Relaxed surfaces of PaDy3Ni4B16 (I-4m2)

Miller indices refer to the conventional cell with roughly a = 7.5 Å, c = 8.5 Å. A slab's termination, or an adsorbate's site, needn't be the most stable one. Unless it was free, the lattice is the bulk crystal's, which may come from another functional.

A (111) slab (80 B, 15 Dy, 20 Ni and 5 Pa atoms), relaxed in r2SCAN:
120
Lattice="10.6216 0 0 5.3108 10.018 0 0 0 25.7624" pbc="T T F"
B 4.519 8.329 7.93
B 6.143 8.352 7.9
B 7.895 4.64 8.028
B 5.34 9.732 7.992
B 2.136 3.156 8.085
B 8.541 3.2 8.07
B 2.763 4.622 8.062
Dy 10.638 4.973 8.247
B 10.613 9.54 8.19
Ni 4.082 3.065 8.377
Ni 6.556 3.094 8.374
Pa 2.605 0.409 8.475
Dy 8.021 0.427 8.452
B 5.289 1.194 8.574
Dy 5.293 5.788 8.588
Ni 9.449 8.004 8.57
Ni 11.798 7.99 8.566
B 8.167 6.118 8.717
B 13.074 6.118 8.718
B 7.444 7.679 8.66
B 13.822 7.678 8.671
B 9.739 2.485 8.944
B 11.511 2.478 8.941
B 10.637 1.031 8.961
B 4.442 1.849 9.97
B 6.172 1.858 9.973
B 5.306 3.401 10.061
B 7.369 6.724 10.168
B 13.867 6.743 10.182
B 8.12 8.3 10.165
B 13.106 8.3 10.174
B 10.612 3.185 10.321
Ni 9.397 6.542 10.514
Ni 11.833 6.549 10.512
Dy 5.309 8.644 10.534
Ni 1.202 1.441 10.733
Ni 9.417 1.444 10.735
Dy 2.64 4.009 10.712
Pa 7.956 4.01 10.678
B 10.61 4.776 10.908
Dy 10.621 9.33 10.865
B 3.24 1.238 10.986
B 7.368 1.256 11
B 7.78 9.699 11.055
B 13.456 9.696 11.066
B 5.308 4.602 11.242
B 4.424 6.126 11.219
B 6.182 6.109 11.203
B 9.742 5.465 12.255
B 11.493 5.484 12.259
B 10.621 6.993 12.277
B 2.472 1.885 12.438
B 8.134 1.893 12.426
B 3.243 0.326 12.492
B 7.376 0.311 12.486
Dy 5.303 2.257 12.648
B 5.3 6.802 12.57
Ni 1.209 0.133 12.795
Ni 9.407 0.121 12.78
Dy 7.976 7.596 12.881
Pa 13.252 7.596 12.881
Ni 6.52 5.04 12.968
Ni 4.096 5.052 12.982
Dy 10.613 2.916 13.114
B 5.3 8.389 13.192
B 2.823 3.28 13.336
B 7.783 3.288 13.324
B 8.553 4.847 13.271
B 12.687 4.863 13.276
B 10.621 8.198 13.486
B 9.742 9.726 13.507
B 11.493 9.707 13.504
B 10.618 0.571 14.52
B 15.045 9.065 14.543
B 6.182 9.082 14.559
B 7.78 5.492 14.707
B 13.456 5.495 14.696
B 8.551 3.935 14.777
B 12.679 3.917 14.762
B 5.299 0.397 14.854
Dy 10.621 5.861 14.897
Ni 4.107 3.729 15.027
Ni 6.513 3.732 15.029
Pa 2.646 1.163 15.084
Dy 7.951 1.164 15.05
Dy 5.309 6.548 15.228
Ni 9.397 8.65 15.248
Ni 11.833 8.642 15.251
B 5.302 1.989 15.442
B 8.12 6.891 15.597
B 13.106 6.892 15.589
B 13.867 8.448 15.581
B 7.369 8.467 15.594
B 10.617 1.772 15.701
B 9.753 3.324 15.793
B 11.483 3.315 15.789
B 4.429 2.688 16.819
B 6.2 2.695 16.821
B 5.326 4.142 16.801
B 8.167 9.073 17.046
B 13.074 9.073 17.045
B 7.444 7.512 17.102
B 13.822 7.513 17.092
B 10.6 3.979 17.188
Ni 9.449 7.187 17.193
Ni 11.798 7.201 17.197
Dy 5.293 9.403 17.174
Dy 2.711 4.747 17.311
Pa 7.916 4.764 17.287
Ni 1.245 2.079 17.388
Ni 9.393 2.108 17.386
Dy 5.327 0.2 17.515
B 10.613 5.651 17.572
B 2.584 0.533 17.734
B 8.074 0.551 17.7
B 3.231 1.973 17.692
B 7.447 2.017 17.678
B 5.34 5.459 17.771
B 4.519 6.862 17.832
B 6.143 6.839 17.862

A (211) slab (64 B, 12 Dy, 16 Ni and 4 Pa atoms), relaxed in r2SCAN with the first 36 atoms held:
96
Lattice="6.8003 0 0 1.1578 11.2794 0 0 0 27.721" pbc="T T F"
B 5.677 7.258 11.586
Dy 1.576 6.739 11.869
Pa 0.747 0.825 12.015
Ni 0.945 3.767 12.085
B 3.458 1.579 12.285
B 4.49 11.128 12.333
B 4.055 5.473 12.551
B 4.257 7.196 12.617
B 4.837 0.629 12.792
B 1.975 9.387 12.793
B 2.531 2.792 12.983
B 2.745 4.534 13.052
B 3.33 8.409 13.315
B 3.459 10.16 13.256
Ni 5.857 6.237 13.507
Dy 6.053 9.178 13.577
Dy 5.225 3.263 13.724
B 1.123 2.739 13.997
B 5.764 0.533 14.189
Ni 0.943 4.903 14.218
B 1.846 8.364 14.214
B 2.543 3.63 14.52
B 0.816 7.059 14.505
Ni 1.708 10.524 14.499
B 0.372 1.405 14.709
Dy 3.071 0.887 14.992
Pa 3.4 6.251 15.139
Ni 3.597 9.194 15.209
B 6.111 7.006 15.409
B 5.985 5.275 15.457
B 5.752 1.344 15.74
B 6.708 10.9 15.674
B 3.47 3.535 15.916
B 0.69 6.055 15.916
B 5.184 8.219 16.107
B 5.398 9.961 16.175
B 3.871 3.3 7.922
B 1.909 0.856 8.084
Ni 3.612 5.355 8.067
B 4.658 8.794 8.141
B 2.938 2.051 8.257
B 5.129 4.139 8.33
Ni 4.286 10.692 8.297
B 3.644 7.511 8.351
Dy 5.667 1.397 8.814
Pa 6.063 6.644 8.988
Ni 6.199 9.545 9.009
B 2.017 7.407 9.052
B 1.827 5.772 9.35
B 1.321 0.052 9.366
B 1.602 1.813 9.45
B 6.156 4.017 9.633
B 3.36 6.487 9.687
B 1.04 8.637 9.773
B 1.201 10.388 9.907
B 0.682 3.006 10.182
B 0.82 4.742 10.154
Ni 3.166 0.814 10.354
Dy 3.344 3.761 10.502
Dy 3.715 9.151 10.582
B 6.475 8.553 10.867
B 5.991 2.948 11.074
B 4.288 6.376 11.078
Ni 6.27 10.755 11.094
B 4.954 1.631 11.352
Ni 5.843 5.071 11.396
B 1.075 9.461 11.371
B 4.951 4.318 16.377
B 4.822 2.562 16.452
Ni 0.56 0.396 16.645
Dy 0.754 3.339 16.613
Dy 1.073 8.673 16.735
B 3.771 8.166 17.114
Ni 3.611 10.379 17.307
B 3.354 2.519 17.363
B 1.59 5.961 17.357
B 2.308 1.212 17.64
Ni 3.174 4.66 17.575
B 5.151 9.065 17.675
B 3.023 6.839 17.839
Dy 5.773 6.314 18.126
Pa 4.928 0.368 18.222
Ni 5.089 3.394 18.381
B 0.775 1.144 18.574
B 1.889 10.749 18.712
B 1.343 5.03 18.86
B 1.63 6.757 18.946
B 2.259 0.196 19.049
B 6.212 8.939 18.958
B 6.646 2.413 19.12
B 6.902 3.988 19.184
B 7.621 9.668 19.336
B 7.507 8.044 19.4
Ni 3.219 5.728 19.601
Dy 3.287 8.806 19.607
Dy 2.398 2.803 19.739
